Relaxed surfaces of LaRh2P2 (P4/nmm)

Miller indices refer to the conventional cell with roughly a = 4.2 Å, c = 9.6 Å. A slab's termination, or an adsorbate's site, needn't be the most stable one. Unless it was free, the lattice is the bulk crystal's, which may come from another functional.

A (100) slab (4 La, 8 P and 8 Rh atoms), relaxed in RPBE:
20
Lattice="4.2348 0 0 0 9.711 0 0 0 21.9922" pbc="T T F"
P 1.059 4.686 7.606
Rh 3.176 5.74 7.765
La 3.176 2.463 7.857
P 3.176 8.75 7.851
Rh 1.059 9.696 8.191
La 1.059 7.116 9.755
P 3.176 4.803 9.867
Rh 3.176 0.056 10.032
Rh 1.059 3.768 9.955
P 1.059 1.365 10.067
P 3.176 8.346 11.925
Rh 3.176 5.942 12.037
Rh 1.059 9.655 11.96
P 1.059 4.908 12.125
La 3.176 2.595 12.237
Rh 3.176 0.015 13.801
P 1.059 0.961 14.141
La 1.059 7.247 14.135
Rh 1.059 3.971 14.227
P 3.176 5.025 14.386

A (100) slab with C added as an adsorbate (1 C, 8 La, 16 P and 16 Rh atoms), relaxed in RPBE with the first 20 atoms held:
41
Lattice="8.4695 0 0 0 9.711 0 0 0 21.9922" pbc="T T F"
P 1.059 4.686 6.356
P 5.293 4.686 6.356
Rh 3.176 5.74 6.515
Rh 7.411 5.74 6.515
La 3.176 2.463 6.607
La 7.411 2.463 6.607
P 3.176 8.75 6.601
P 7.411 8.75 6.601
Rh 1.059 9.696 6.941
Rh 5.293 9.696 6.941
La 1.059 7.116 8.505
La 5.293 7.116 8.505
P 3.176 4.803 8.617
P 7.411 4.803 8.617
Rh 1.059 3.768 8.705
Rh 5.293 3.768 8.705
Rh 3.176 0.056 8.782
Rh 7.411 0.056 8.782
P 1.059 1.365 8.817
P 5.293 1.365 8.817
P 7.484 8.311 10.637
P 3.148 8.336 10.695
Rh 5.303 9.638 10.72
Rh 1.101 9.675 10.733
Rh 3.138 5.921 10.795
Rh 7.398 5.928 10.795
La 3.152 2.608 10.915
P 1.028 4.868 10.889
P 5.278 4.907 10.88
La 7.35 2.584 10.961
Rh 7.42 9.659 12.498
Rh 3.224 0.139 12.574
C 5.489 0.438 12.793
P 1.029 1.157 12.832
La 5.245 7.241 12.841
Rh 0.937 3.8 12.947
La 1.02 7.226 12.868
Rh 5.197 3.988 13.041
P 3.019 4.962 13.105
P 7.353 5.046 13.169
P 4.698 1.751 13.624

A (100) slab with C added as an adsorbate (1 C, 8 La, 16 P and 16 Rh atoms), relaxed in RPBE with the first 20 atoms held:
41
Lattice="8.4695 0 0 0 9.711 0 0 0 21.9922" pbc="T T F"
P 1.059 4.686 6.356
P 5.293 4.686 6.356
Rh 3.176 5.74 6.515
Rh 7.411 5.74 6.515
La 3.176 2.463 6.607
La 7.411 2.463 6.607
P 3.176 8.75 6.601
P 7.411 8.75 6.601
Rh 1.059 9.696 6.941
Rh 5.293 9.696 6.941
La 1.059 7.116 8.505
La 5.293 7.116 8.505
P 3.176 4.803 8.617
P 7.411 4.803 8.617
Rh 1.059 3.768 8.705
Rh 5.293 3.768 8.705
Rh 3.176 0.056 8.782
Rh 7.411 0.056 8.782
P 1.059 1.365 8.817
P 5.293 1.365 8.817
P 7.372 8.346 10.691
P 3.165 8.351 10.661
Rh 1.053 9.644 10.702
Rh 5.293 9.663 10.723
P 1.008 4.944 10.814
Rh 3.145 5.936 10.831
Rh 7.346 5.928 10.782
La 7.49 2.578 10.922
P 5.258 4.769 10.937
La 3.132 2.582 11.026
Rh 3.195 0.004 12.542
Rh 7.387 0.062 12.555
P 1.076 0.93 12.893
P 5.283 1.054 12.876
La 5.16 7.06 12.906
La 0.963 7.341 12.9
Rh 5.549 3.556 13.009
Rh 1.294 4.231 13.01
C 2.875 5.692 12.987
P 7.477 4.986 13.107
P 3.566 4.314 13.828

A (100) slab (8 La, 16 P and 16 Rh atoms), relaxed in RPBE with the first 20 atoms held:
40
Lattice="8.4695 0 0 0 9.711 0 0 0 21.9922" pbc="T T F"
P 1.059 4.686 6.356
P 5.293 4.686 6.356
Rh 3.176 5.74 6.515
Rh 7.411 5.74 6.515
La 3.176 2.463 6.607
La 7.411 2.463 6.607
P 3.176 8.75 6.601
P 7.411 8.75 6.601
Rh 1.059 9.696 6.941
Rh 5.293 9.696 6.941
La 1.059 7.116 8.505
La 5.293 7.116 8.505
P 3.176 4.803 8.617
P 7.411 4.803 8.617
Rh 1.059 3.768 8.705
Rh 5.293 3.768 8.705
Rh 3.176 0.056 8.782
Rh 7.411 0.056 8.782
P 1.059 1.365 8.817
P 5.293 1.365 8.817
P 3.176 8.343 10.678
P 7.41 8.348 10.681
Rh 1.057 9.66 10.713
Rh 5.293 9.661 10.712
Rh 3.18 5.934 10.789
Rh 7.409 5.935 10.79
P 1.059 4.9 10.872
P 5.295 4.892 10.877
La 3.174 2.589 10.975
La 7.414 2.591 10.969
Rh 3.178 0.019 12.556
Rh 7.408 0.028 12.559
P 1.061 0.987 12.883
P 5.291 1.008 12.876
La 1.069 7.241 12.87
La 5.302 7.239 12.874
Rh 1.05 3.937 12.97
Rh 5.296 3.911 12.969
P 3.181 5.02 13.128
P 7.404 5.033 13.137

A (100) slab with CH3 added as an adsorbate (1 C, 3 H, 8 La, 16 P and 16 Rh atoms), relaxed in RPBE with the first 20 atoms held:
44
Lattice="8.4695 0 0 0 9.711 0 0 0 21.9922" pbc="T T F"
P 1.059 4.686 6.356
P 5.293 4.686 6.356
Rh 3.176 5.74 6.515
Rh 7.411 5.74 6.515
La 3.176 2.463 6.607
La 7.411 2.463 6.607
P 3.176 8.75 6.601
P 7.411 8.75 6.601
Rh 1.059 9.696 6.941
Rh 5.293 9.696 6.941
La 1.059 7.116 8.505
La 5.293 7.116 8.505
P 3.176 4.803 8.617
P 7.411 4.803 8.617
Rh 1.059 3.768 8.705
Rh 5.293 3.768 8.705
Rh 3.176 0.056 8.782
Rh 7.411 0.056 8.782
P 1.059 1.365 8.817
P 5.293 1.365 8.817
P 3.186 8.322 10.705
P 7.396 8.351 10.698
Rh 1.096 9.667 10.715
Rh 5.263 9.693 10.724
Rh 3.189 5.908 10.806
Rh 7.401 5.935 10.795
La 3.152 2.583 10.948
La 7.438 2.599 10.915
P 1.055 4.918 10.871
P 5.301 4.867 10.895
Rh 7.393 0.058 12.542
Rh 3.175 9.612 12.674
P 1.059 0.971 12.84
P 5.291 1.138 12.781
La 1.076 7.222 12.902
La 5.262 7.19 12.929
Rh 5.318 3.774 12.957
Rh 1.031 3.936 12.958
P 3.202 4.904 13.096
P 7.377 5 13.127
C 3.408 8.729 14.666
H 3.085 7.668 14.811
H 4.447 8.783 15.057
H 2.816 9.325 15.374

A (100) slab with CH3 added as an adsorbate (1 C, 3 H, 8 La, 16 P and 16 Rh atoms), relaxed in RPBE with the first 20 atoms held:
44
Lattice="8.4695 0 0 0 9.711 0 0 0 21.9922" pbc="T T F"
P 1.059 4.686 6.356
P 5.293 4.686 6.356
Rh 3.176 5.74 6.515
Rh 7.411 5.74 6.515
La 3.176 2.463 6.607
La 7.411 2.463 6.607
P 3.176 8.75 6.601
P 7.411 8.75 6.601
Rh 1.059 9.696 6.941
Rh 5.293 9.696 6.941
La 1.059 7.116 8.505
La 5.293 7.116 8.505
P 3.176 4.803 8.617
P 7.411 4.803 8.617
Rh 1.059 3.768 8.705
Rh 5.293 3.768 8.705
Rh 3.176 0.056 8.782
Rh 7.411 0.056 8.782
P 1.059 1.365 8.817
P 5.293 1.365 8.817
P 3.181 8.343 10.673
P 7.406 8.343 10.673
Rh 1.059 9.647 10.708
Rh 5.294 9.677 10.714
Rh 3.189 5.94 10.806
Rh 7.397 5.94 10.806
P 1.059 4.863 10.873
P 5.293 4.886 10.891
La 3.129 2.617 11.004
La 7.458 2.617 11.004
Rh 3.185 0.015 12.548
Rh 7.402 0.015 12.549
P 1.059 0.925 12.911
P 5.293 1.019 12.883
La 1.059 7.232 12.884
La 5.293 7.262 12.907
Rh 5.294 3.904 12.983
P 3.207 5.073 13.13
P 7.38 5.074 13.13
Rh 1.058 3.978 13.194
C 1.057 3.791 15.305
H 0.165 3.217 15.592
H 1.964 3.244 15.598
H 1.041 4.762 15.819
